Relaxed structures from a DFT study of interstitial H near the interface of monoclinic HfO2(001) on amorphous SiO2

They can include metastable forms and reference structures, such as a clean host or a free molecule. Learned potentials proposed many of the starting structures, and made any amorphous part.

A periodic cell (HHf50O178Si39, net moment 1 μB), relaxed in r2SCAN:
268
Lattice="11.4649 0 0 0.1224 11.5557 0 0 0 26.6217" pbc="T T T"
O 0.496 4.095 0.045
O 10.417 1.868 0.092
O 2.83 8.637 0.094
O 3.371 11.301 0.096
O 1.106 6.734 0.181
O 7.888 8.918 0.167
O 6.035 4.154 0.274
O 2.685 2.279 0.508
O 0.535 9.318 0.499
O 7.377 0.286 0.639
O 9.635 5.268 0.606
Hf 5.594 11.439 0.742
O 5.427 7.012 0.758
Hf 3.514 6.786 0.935
Hf 9.947 9.041 0.987
Hf 0.705 2.243 1.219
Hf 7.657 4.524 1.195
Hf 9.055 0.815 1.397
Hf 4.646 3.199 1.386
Hf 0.104 5.596 1.594
Hf 2.355 10.101 1.553
O 3.541 4.907 1.736
Hf 6.79 7.996 1.696
O 1.13 0.321 1.773
O 8.24 2.727 1.781
O 5.812 9.73 1.892
O 10.597 7.374 1.996
O 5.43 1.47 2.371
O 10.079 10.71 2.393
O 0.877 3.78 2.54
O 7.713 6.171 2.458
O 3.259 8.372 2.565
O 10.758 1.765 2.738
O 8.58 8.68 2.731
O 3.834 10.993 2.749
O 6.238 4.051 2.799
O 1.651 6.298 2.812
O 3.504 2.872 3.24
O 8.105 0.591 3.287
O 10.334 5.151 3.271
O 1.209 9.752 3.274
O 5.861 7.598 3.507
Hf 0.176 0.024 3.651
Hf 7.109 2.332 3.674
Hf 2.584 4.64 3.698
Hf 9.472 6.989 3.714
Hf 4.805 9.369 3.742
Hf 3.944 1.07 4.031
Hf 1.749 7.948 4.129
Hf 8.637 10.323 4.092
Hf 10.833 3.37 4.156
Hf 6.294 5.7 4.171
O 1.908 0.8 4.398
O 6.626 10.054 4.443
O 8.826 3.069 4.487
O 4.294 5.412 4.459
O 11.205 7.585 4.554
O 5.844 1.334 5.029
O 10.522 10.564 5.04
O 1.289 3.65 5.099
O 8.202 5.942 5.113
O 3.63 8.261 5.157
O 11.126 1.482 5.33
O 4.345 10.745 5.333
O 6.575 3.798 5.368
O 2.039 6.093 5.401
O 8.926 8.404 5.365
O 3.575 2.052 5.907
O 1.346 8.986 5.918
O 8.259 11.306 5.926
O 10.479 4.379 5.971
O 5.938 6.596 6.054
Hf 1.57 1.748 6.281
Hf 8.46 4.068 6.34
Hf 10.83 8.635 6.335
Hf 6.259 10.974 6.288
Hf 3.908 6.37 6.366
Hf 9.887 0.424 6.706
Hf 5.306 2.754 6.707
Hf 3.092 9.665 6.738
Hf 0.759 5.072 6.781
Hf 7.688 7.356 6.78
O 2.127 11.459 7.03
O 8.95 2.242 7.11
O 4.353 4.539 7.117
O 6.696 9.131 7.081
O 11.297 6.863 7.211
O 6.204 1.056 7.649
O 10.874 10.286 7.64
O 1.649 3.36 7.705
O 8.57 5.661 7.762
O 3.998 7.965 7.762
O 0.089 1.298 7.939
O 4.771 10.532 7.918
O 7.007 3.639 7.982
O 2.439 5.929 8.016
O 9.34 8.207 8.009
O 8.822 0.094 8.514
O 4.282 2.442 8.539
O 2.002 9.313 8.495
O 11.158 4.721 8.617
O 6.67 7.047 8.681
Hf 7.909 1.882 8.893
Hf 5.668 8.819 8.931
Hf 1.088 11.127 8.87
Hf 3.327 4.221 8.953
Hf 10.227 6.531 9.054
Hf 4.705 0.604 9.28
Hf 9.387 9.835 9.349
Hf 0.162 2.902 9.361
Hf 7.111 5.215 9.427
Hf 2.506 7.566 9.435
O 2.709 0.261 9.66
O 7.395 9.552 9.706
O 9.636 2.449 9.847
O 5.105 4.901 9.844
O 0.534 7.125 9.881
O 6.599 0.846 10.241
O 11.273 10.133 10.197
O 2.042 3.174 10.29
O 8.974 5.391 10.391
O 4.445 7.74 10.384
O 0.466 1 10.543
O 7.338 3.302 10.528
O 5.14 10.241 10.495
O 2.842 5.616 10.595
O 9.684 7.95 10.682
O 4.33 1.607 11.077
O 2.132 8.861 11.078
O 8.981 10.964 11.126
O 11.263 3.863 11.228
Hf 2.324 1.203 11.532
O 6.727 6.123 11.523
Hf 9.227 3.631 11.577
Hf 4.726 5.929 11.613
Hf 7.07 10.472 11.584
Hf 0.134 8.284 11.659
Hf 6.145 2.198 11.79
Hf 10.762 11.544 11.834
Hf 3.871 9.466 11.891
Hf 1.601 4.572 11.974
Hf 8.424 7.049 12.377
O 7.532 8.77 12.36
O 3.036 11.138 12.352
O 5.024 3.85 12.474
O 1.478 6.9 12.527
O 11.009 9.84 12.701
O 9.655 1.659 12.791
O 2.566 2.88 12.844
O 7.224 0.671 12.867
O 7.626 3.075 13.047
O 4.019 7.719 13
O 0.719 0.655 13.15
O 9.374 4.948 13.073
O 10.511 7.081 13.051
O 5.474 10.507 13.061
O 3.295 5.397 13.228
Si 4.022 3.099 13.543
O 4.797 1.589 13.626
Si 8.264 1.704 13.643
O 0.512 4.757 13.567
Si 2.716 6.886 13.56
Si 10.657 5.614 13.824
Si 5.051 0.027 14.233
O 1.603 9.803 14.259
O 8.162 6.971 14.376
Si 0.857 11.28 14.466
O 3.946 3.57 15.042
O 2.275 7.37 15.044
O 10.805 11.046 15.045
O 3.948 10.991 15.064
O 8.215 1.649 15.266
O 6.168 0.186 15.377
O 10.588 5.559 15.414
Si 1.598 8.766 15.525
O 8.948 9.168 15.601
O 1.56 0.372 15.727
Si 8.333 7.659 15.813
O 11.51 8.656 15.945
Si 10.359 9.816 16.015
Si 6.913 1.324 16.233
Si 2.936 11.061 16.305
O 6.001 2.662 16.436
Si 4.622 3.527 16.498
O 6.893 7.718 16.534
O 2.468 9.536 16.671
O 4.822 5.073 16.889
Si 10.506 5.913 16.964
O 9.26 6.95 16.98
O 3.512 2.873 17.46
O 0.43 6.566 17.516
O 10.285 10.397 17.506
O 3.474 0.23 17.577
O 7.237 0.709 17.692
O 4.716 7.593 17.848
O 10.309 4.571 17.872
Si 6.227 8.21 17.906
O 6.398 9.807 17.936
Si 4.375 6.024 18.123
Si 3.114 1.608 18.364
O 2.812 5.865 18.449
O 1.544 1.589 18.7
Si 7.079 11.034 18.739
Si 1.322 6.34 18.85
Si 10.109 10.579 19.088
O 5.323 5.51 19.34
O 6.866 7.629 19.302
O 8.515 10.662 19.406
O 10.766 0.354 19.541
Si 10.68 4.347 19.482
O 4.033 1.705 19.676
O 1.436 7.717 19.675
O 0.582 5.229 19.757
Si 0.428 1.456 19.871
O 11.1 2.845 19.939
O 10.806 9.34 19.872
O 5.991 11.361 19.889
Si 6.396 6.365 20.197
Si 0.779 8.92 20.496
O 1.847 10.151 20.478
O 7.699 5.501 20.615
Si 4.865 0.775 20.695
O 1.231 1.034 21.241
O 5.884 1.713 21.522
O 3.717 0.001 21.58
O 5.582 6.77 21.564
Si 2.229 11.259 21.615
O 10.012 4.801 21.89
O 5.219 4.177 22.025
Si 8.407 5.012 21.992
O 0.547 8.498 22.053
O 7.725 3.581 22.396
H 10.543 5.398 22.43
Si 6.217 2.974 22.45
Si 5.014 5.674 22.613
O 1.726 10.619 23.045
O 3.489 5.825 23.064
O 8.207 6.222 23.072
Si 0.731 9.358 23.411
O 10.757 9.845 23.945
O 5.937 2.429 23.951
O 5.855 5.768 24.004
O 10.026 0.717 24.327
O 1.551 4.853 24.325
Si 7.196 6.585 24.284
O 11.237 2.972 24.409
Si 3.109 5.204 24.527
O 6.901 8.144 24.462
O 8.23 10.35 24.485
O 3.417 1.385 24.589
O 1.291 8.404 24.592
O 10.51 5.434 24.787
Si 9.748 10.763 24.793
Si 4.663 2.413 24.913
O 3.944 3.853 24.889
Si 0.239 4.373 25.073
Si 11.019 1.605 25.199
Si 7.189 9.464 25.368
O 7.951 6.009 25.631
O 1.029 1.013 25.675
O 3.407 6.224 25.692
O 5.873 10.284 25.746
Si 9.577 6.192 25.873
Si 2.658 1.058 25.986
O 10.026 7.709 26.014
Si 1.333 8.22 26.19
O 5.088 1.831 26.387
O 9.916 10.778 26.412

A periodic cell (HHf50O178Si39, charge +1), relaxed in HSE06:
268
Lattice="11.4649 0 0 0.1224 11.5557 0 0 0 26.6217" pbc="T T T"
O 0.639 4.111 0.006
O 10.539 1.868 0.088
O 2.869 8.634 0.106
O 7.944 8.834 0.106
O 3.475 11.299 0.105
O 1.164 6.735 0.186
O 6.136 4.154 0.293
O 2.78 2.273 0.495
O 9.662 5.261 0.505
O 0.579 9.313 0.504
O 7.463 0.264 0.618
Hf 5.699 11.399 0.702
O 5.411 7.016 0.8
Hf 3.508 6.796 1.038
Hf 9.992 9.026 0.976
Hf 0.806 2.215 1.24
Hf 7.74 4.483 1.238
Hf 9.13 0.798 1.406
Hf 4.729 3.185 1.405
Hf 0.132 5.607 1.599
Hf 2.413 10.095 1.569
O 3.607 4.884 1.75
Hf 6.816 7.984 1.681
O 1.208 0.315 1.783
O 8.319 2.692 1.798
O 5.865 9.731 1.896
O 10.628 7.357 1.996
O 5.472 1.441 2.362
O 7.749 6.162 2.444
O 10.131 10.689 2.388
O 0.903 3.784 2.522
O 3.295 8.355 2.578
O 10.83 1.741 2.734
O 8.616 8.668 2.715
O 6.302 4.011 2.814
O 1.71 6.284 2.791
O 3.862 10.954 2.791
O 3.536 2.844 3.222
O 10.342 5.13 3.23
O 8.154 0.563 3.274
O 1.25 9.735 3.27
O 5.905 7.584 3.501
Hf 0.215 -0.001 3.668
Hf 7.15 2.289 3.695
Hf 2.622 4.61 3.702
Hf 9.491 6.976 3.719
Hf 4.851 9.352 3.765
Hf 3.972 1.047 4.045
Hf 8.667 10.303 4.103
Hf 10.856 3.355 4.162
Hf 6.318 5.685 4.184
Hf 1.77 7.936 4.153
O 1.938 0.783 4.412
O 8.857 3.042 4.501
O 4.321 5.39 4.468
O 6.661 10.037 4.461
O 11.229 7.559 4.561
O 5.867 1.323 5.033
O 10.547 10.557 5.043
O 1.308 3.638 5.089
O 8.221 5.936 5.109
O 3.648 8.257 5.163
O 11.157 1.47 5.333
O 6.609 3.783 5.379
O 2.068 6.078 5.402
O 8.958 8.389 5.368
O 4.388 10.727 5.354
O 3.597 2.048 5.898
O 1.365 8.973 5.921
O 8.285 11.305 5.918
O 10.5 4.381 5.953
O 5.958 6.587 6.047
Hf 1.595 1.738 6.292
Hf 6.289 10.964 6.308
Hf 8.483 4.057 6.353
Hf 3.93 6.359 6.382
Hf 10.852 8.622 6.351
Hf 9.906 0.423 6.72
Hf 5.32 2.756 6.724
Hf 0.773 5.068 6.794
Hf 7.7 7.35 6.798
Hf 3.111 9.659 6.758
O 2.141 11.448 7.042
O 8.971 2.238 7.13
O 4.366 4.535 7.136
O 6.718 9.125 7.101
O 11.318 6.858 7.233
O 10.879 10.278 7.642
O 6.208 1.05 7.657
O 1.65 3.354 7.706
O 8.572 5.654 7.764
O 4.003 7.956 7.766
O 0.105 1.288 7.946
O 4.788 10.517 7.935
O 7.021 3.623 7.989
O 2.45 5.915 8.033
O 9.356 8.192 8.03
O 8.826 0.081 8.515
O 4.28 2.433 8.534
O 2.011 9.302 8.508
O 11.157 4.708 8.613
O 6.669 7.036 8.675
Hf 7.911 1.872 8.907
Hf 5.669 8.806 8.948
Hf 1.089 11.114 8.881
Hf 3.324 4.208 8.977
Hf 10.232 6.512 9.073
Hf 4.7 0.598 9.292
Hf 0.158 2.894 9.378
Hf 7.099 5.207 9.441
Hf 9.377 9.831 9.365
Hf 2.491 7.553 9.462
O 2.706 0.259 9.665
O 7.391 9.537 9.73
O 9.637 2.439 9.867
O 5.094 4.893 9.86
O 0.528 7.099 9.924
O 11.257 10.136 10.201
O 6.587 0.847 10.254
O 2.02 3.184 10.301
O 8.965 5.377 10.392
O 4.429 7.739 10.389
O 0.465 0.994 10.548
O 7.338 3.293 10.53
O 5.139 10.231 10.516
O 2.835 5.604 10.635
O 9.695 7.915 10.728
O 4.316 1.625 11.065
O 2.112 8.829 11.108
O 8.97 10.951 11.136
O 11.252 3.871 11.251
Hf 2.319 1.212 11.53
O 6.716 6.117 11.51
Hf 9.217 3.625 11.588
Hf 4.71 5.923 11.63
Hf 7.062 10.459 11.608
Hf 0.116 8.247 11.716
Hf 6.128 2.201 11.797
Hf 10.756 11.533 11.835
Hf 3.854 9.466 11.903
Hf 1.551 4.595 12.035
O 3.019 11.139 12.341
Hf 8.41 7.031 12.389
O 7.521 8.758 12.375
O 5.009 3.861 12.49
O 1.463 6.868 12.576
O 11.015 9.834 12.708
O 9.634 1.652 12.794
O 2.54 2.893 12.844
O 7.204 0.673 12.878
O 7.613 3.072 13.038
O 4.006 7.701 12.995
O 9.344 4.944 13.085
O 5.454 10.512 13.088
O 0.69 0.651 13.154
O 10.482 7.067 13.177
O 3.285 5.385 13.273
Si 3.994 3.113 13.542
O 4.778 1.606 13.596
Si 8.247 1.707 13.644
Si 2.718 6.878 13.592
O 0.466 4.775 13.653
Si 10.581 5.578 13.938
Si 5.031 0.06 14.235
O 1.602 9.823 14.27
O 8.074 6.927 14.367
Si 0.823 11.281 14.469
O 3.887 3.515 15.058
O 2.309 7.406 15.067
O 10.784 11.013 15.062
O 3.92 11.067 15.078
O 8.197 1.688 15.267
O 6.134 0.261 15.384
O 10.402 5.371 15.539
Si 1.619 8.799 15.538
O 8.97 9.099 15.572
O 1.506 0.405 15.722
Si 8.226 7.657 15.775
O 11.54 8.641 15.965
Si 10.359 9.766 16.016
Si 6.889 1.398 16.23
Si 2.895 11.128 16.305
O 5.998 2.75 16.437
O 6.766 7.865 16.413
Si 4.602 3.587 16.488
O 2.46 9.598 16.68
O 4.764 5.164 16.78
O 9.018 6.874 16.986
Si 10.246 5.835 17.074
O 3.532 2.974 17.52
O 10.247 10.315 17.515
O 3.398 0.326 17.576
O 0.146 6.545 17.575
O 7.205 0.789 17.693
O 4.571 7.715 17.659
Si 6.077 8.331 17.775
Si 4.195 6.157 17.927
O 6.307 9.915 17.872
O 2.619 5.997 18.145
O 10.011 4.674 18.231
Si 3.07 1.698 18.373
O 1.497 1.726 18.706
Si 7.031 11.095 18.706
Si 1.193 6.367 18.778
Si 10.059 10.593 19.076
O 6.661 7.711 19.173
O 4.977 5.675 19.259
O 8.464 10.7 19.368
O 10.736 0.383 19.454
O 1.314 7.716 19.639
O 3.965 1.736 19.703
Si 10.704 4.38 19.692
O 0.645 5.191 19.749
Si 0.382 1.472 19.853
O 10.737 9.397 19.945
O 5.956 11.406 19.87
O 11.022 2.841 20.02
Si 6.148 6.454 20.034
O 7.379 5.471 20.327
Si 0.717 8.922 20.499
O 1.811 10.124 20.459
Si 4.812 0.786 20.682
O 9.792 4.865 20.95
O 1.185 1.004 21.207
O 5.808 1.715 21.54
O 5.465 6.851 21.469
Si 8.317 5.015 21.554
Si 2.197 11.238 21.581
O 3.8 11.538 21.551
O 5.212 4.212 21.971
O 7.731 3.596 22.141
O 0.559 8.469 22.058
Si 6.231 3.01 22.366
Si 5.044 5.718 22.527
O 8.265 6.173 22.713
O 1.72 10.608 23.022
O 3.536 5.826 23.093
H 1.44 5.247 23.361
Si 0.753 9.338 23.408
O 6.032 2.537 23.912
O 5.954 5.851 23.86
Si 7.368 6.604 24.006
O 10.787 9.822 23.955
O 1.639 4.876 24.235
O 10.136 0.713 24.33
O 7.104 8.164 24.266
O 11.371 2.947 24.393
O 8.286 10.403 24.489
O 3.538 1.388 24.585
Si 3.33 5.23 24.584
O 1.338 8.397 24.59
O 10.652 5.454 24.724
Si 9.808 10.771 24.797
Si 4.79 2.404 24.905
O 4.015 3.836 24.917
Si 0.264 4.342 25.092
Si 11.14 1.574 25.206
O 8.115 6.012 25.324
Si 7.277 9.417 25.299
O 1.15 0.998 25.66
O 3.436 6.234 25.742
O 5.952 10.202 25.722
Si 9.658 6.205 25.783
Si 2.778 1.051 25.984
O 10.136 7.699 25.996
Si 1.375 8.224 26.194
O 5.204 1.83 26.371
O 9.976 10.776 26.412

A periodic cell (HHf50O178Si39, net moment 1 μB), relaxed in HSE06:
268
Lattice="11.4649 0 0 0.1224 11.5557 0 0 0 26.6217" pbc="T T T"
O 10.502 1.83 0.118
O 0.521 4.081 0.071
O 2.877 8.647 0.096
O 7.939 8.832 0.106
O 3.454 11.33 0.095
O 1.179 6.74 0.215
O 6.169 4.155 0.319
O 2.786 2.304 0.519
O 9.633 5.307 0.523
O 0.589 9.313 0.516
O 7.457 0.257 0.63
Hf 5.69 11.406 0.682
O 5.449 7.019 0.772
Hf 3.539 6.787 0.963
Hf 9.999 9.019 0.977
Hf 0.788 2.236 1.232
Hf 7.766 4.49 1.261
Hf 9.125 0.791 1.414
Hf 4.733 3.198 1.396
Hf 0.128 5.591 1.591
Hf 2.407 10.104 1.556
Hf 6.82 7.995 1.68
O 1.196 0.318 1.784
O 8.316 2.687 1.824
O 3.619 4.904 1.766
O 5.854 9.733 1.892
O 10.629 7.357 2.01
O 5.473 1.454 2.37
O 10.129 10.694 2.406
O 7.745 6.172 2.47
O 0.909 3.781 2.553
O 3.285 8.362 2.572
O 10.825 1.749 2.747
O 8.616 8.672 2.722
O 6.306 4.022 2.834
O 1.682 6.275 2.822
O 3.858 10.967 2.787
O 3.546 2.857 3.232
O 10.323 5.118 3.23
O 8.146 0.561 3.291
O 1.25 9.741 3.274
O 5.89 7.586 3.498
Hf 0.216 0.003 3.659
Hf 7.146 2.293 3.695
Hf 2.622 4.62 3.7
Hf 9.493 6.973 3.714
Hf 4.838 9.353 3.75
Hf 3.972 1.057 4.035
Hf 1.769 7.936 4.135
Hf 8.666 10.303 4.104
Hf 10.859 3.356 4.163
Hf 6.316 5.694 4.181
O 1.938 0.794 4.415
O 8.857 3.042 4.515
O 4.322 5.394 4.484
O 6.655 10.035 4.463
O 11.227 7.561 4.569
O 5.863 1.32 5.041
O 1.307 3.642 5.107
O 8.217 5.936 5.122
O 10.546 10.558 5.051
O 3.643 8.255 5.162
O 11.155 1.471 5.342
O 6.606 3.783 5.392
O 2.067 6.08 5.416
O 8.955 8.389 5.374
O 4.379 10.725 5.352
O 3.597 2.05 5.905
O 1.364 8.975 5.922
O 8.281 11.302 5.929
O 10.498 4.388 5.96
O 5.957 6.596 6.055
Hf 1.596 1.742 6.288
Hf 10.854 8.624 6.345
Hf 6.283 10.965 6.298
Hf 8.482 4.06 6.351
Hf 3.929 6.361 6.379
Hf 9.905 0.423 6.716
Hf 5.318 2.756 6.722
Hf 3.107 9.659 6.748
Hf 0.774 5.069 6.792
Hf 7.7 7.352 6.795
O 2.137 11.448 7.044
O 8.97 2.239 7.137
O 4.365 4.536 7.144
O 6.715 9.127 7.105
O 11.316 6.86 7.239
O 10.878 10.281 7.648
O 6.207 1.052 7.662
O 1.65 3.357 7.716
O 8.571 5.658 7.773
O 4 7.961 7.769
O 4.786 10.521 7.934
O 0.104 1.291 7.951
O 7.021 3.626 7.996
O 2.449 5.919 8.041
O 9.354 8.195 8.034
O 8.827 0.084 8.521
O 4.279 2.434 8.54
O 2.008 9.303 8.509
O 11.155 4.71 8.62
O 6.667 7.038 8.682
Hf 7.91 1.873 8.905
Hf 5.668 8.809 8.942
Hf 1.088 11.115 8.877
Hf 3.322 4.209 8.975
Hf 10.231 6.514 9.069
Hf 4.701 0.599 9.288
Hf 0.158 2.896 9.376
Hf 7.098 5.208 9.439
Hf 9.377 9.833 9.361
Hf 2.49 7.556 9.456
O 2.706 0.26 9.667
O 7.39 9.541 9.729
O 9.636 2.44 9.871
O 5.093 4.894 9.863
O 0.528 7.103 9.925
O 11.256 10.136 10.204
O 6.586 0.846 10.257
O 2.019 3.183 10.307
O 8.961 5.381 10.399
O 4.425 7.74 10.391
O 0.464 0.994 10.549
O 7.336 3.293 10.533
O 5.138 10.231 10.515
O 2.832 5.603 10.637
O 9.693 7.918 10.727
O 4.316 1.624 11.068
O 2.11 8.834 11.108
O 8.969 10.952 11.139
O 11.251 3.87 11.254
Hf 2.319 1.212 11.527
O 6.712 6.119 11.514
Hf 9.216 3.625 11.587
Hf 4.707 5.925 11.628
Hf 7.061 10.459 11.605
Hf 0.114 8.251 11.71
Hf 6.127 2.201 11.796
Hf 10.754 11.533 11.833
Hf 3.852 9.467 11.9
Hf 1.552 4.593 12.032
O 3.02 11.141 12.344
Hf 8.408 7.029 12.381
O 7.519 8.758 12.371
O 5.007 3.86 12.491
O 1.46 6.873 12.575
O 11.014 9.837 12.71
O 9.632 1.65 12.798
O 2.539 2.892 12.847
O 7.201 0.673 12.88
O 7.611 3.071 13.042
O 4.004 7.706 12.997
O 9.344 4.944 13.084
O 5.453 10.51 13.088
O 0.687 0.653 13.153
O 10.479 7.069 13.172
O 3.283 5.389 13.272
Si 3.993 3.11 13.543
O 4.776 1.603 13.599
Si 8.245 1.706 13.646
Si 2.714 6.882 13.589
O 0.468 4.778 13.65
Si 10.582 5.581 13.931
Si 5.028 0.056 14.235
O 1.6 9.824 14.268
O 8.058 6.922 14.357
Si 0.818 11.28 14.466
O 3.889 3.516 15.057
O 2.304 7.408 15.064
O 10.779 11.014 15.059
O 3.916 11.061 15.075
O 8.193 1.683 15.269
O 6.13 0.256 15.385
O 10.402 5.38 15.529
Si 1.613 8.8 15.535
O 8.963 9.091 15.547
O 1.502 0.406 15.717
Si 8.213 7.653 15.765
O 11.533 8.643 15.953
Si 10.346 9.762 16.004
Si 6.884 1.391 16.234
Si 2.891 11.129 16.302
O 5.995 2.745 16.437
O 6.758 7.864 16.411
Si 4.601 3.587 16.49
O 2.45 9.6 16.678
O 4.766 5.163 16.778
O 9.004 6.87 16.973
Si 10.236 5.836 17.065
O 3.527 2.972 17.515
O 10.216 10.305 17.501
O 3.4 0.327 17.568
O 0.121 6.567 17.573
O 4.563 7.715 17.646
O 7.2 0.78 17.694
Si 6.073 8.318 17.782
Si 4.181 6.158 17.919
O 6.314 9.902 17.877
O 2.599 6.01 18.095
O 10.002 4.656 18.193
Si 3.07 1.697 18.373
O 1.496 1.719 18.696
Si 7.028 11.086 18.713
Si 1.182 6.361 18.762
Si 10.056 10.579 19.067
O 6.635 7.689 19.18
O 4.937 5.673 19.259
O 10.743 0.365 19.428
O 8.463 10.695 19.373
O 1.309 7.696 19.644
O 3.969 1.733 19.695
Si 10.695 4.361 19.66
O 0.646 5.148 19.683
Si 0.378 1.463 19.841
O 10.742 9.382 19.919
O 5.946 11.396 19.868
O 10.998 2.819 19.986
Si 6.115 6.432 20.05
O 7.348 5.442 20.308
Si 0.718 8.912 20.498
O 1.816 10.113 20.453
Si 4.813 0.789 20.685
O 9.77 4.861 20.891
O 1.176 0.991 21.191
O 5.825 1.718 21.518
Si 8.31 5.012 21.53
O 5.447 6.824 21.483
O 3.795 11.543 21.547
Si 2.193 11.231 21.578
O 5.22 4.197 21.998
O 7.743 3.595 22.137
O 0.538 8.489 22.055
H 0.677 5.795 22.264
Si 6.245 3.002 22.375
Si 5.029 5.702 22.572
O 8.287 6.197 22.659
O 1.715 10.608 23.018
O 3.541 5.82 23.125
Si 0.746 9.337 23.413
O 6.007 5.847 23.849
O 6.068 2.471 23.904
Si 7.403 6.615 23.968
O 10.778 9.816 23.958
O 7.125 8.175 24.242
O 10.135 0.7 24.342
O 11.226 2.986 24.432
O 1.735 4.628 24.402
O 8.282 10.414 24.5
O 3.538 1.442 24.597
Si 3.232 5.165 24.582
O 1.337 8.413 24.599
O 10.738 5.507 24.771
Si 9.808 10.766 24.808
Si 4.822 2.43 24.909
O 4.173 3.895 24.953
Si 0.339 4.35 25.082
Si 11.096 1.611 25.219
O 8.168 6.032 25.273
Si 7.278 9.412 25.294
O 1.135 1.082 25.679
O 3.447 6.219 25.724
O 5.949 10.196 25.719
Si 9.695 6.217 25.772
Si 2.77 1.103 25.986
O 10.15 7.723 26.013
Si 1.38 8.22 26.197
O 5.22 1.828 26.379
O 9.971 10.762 26.425
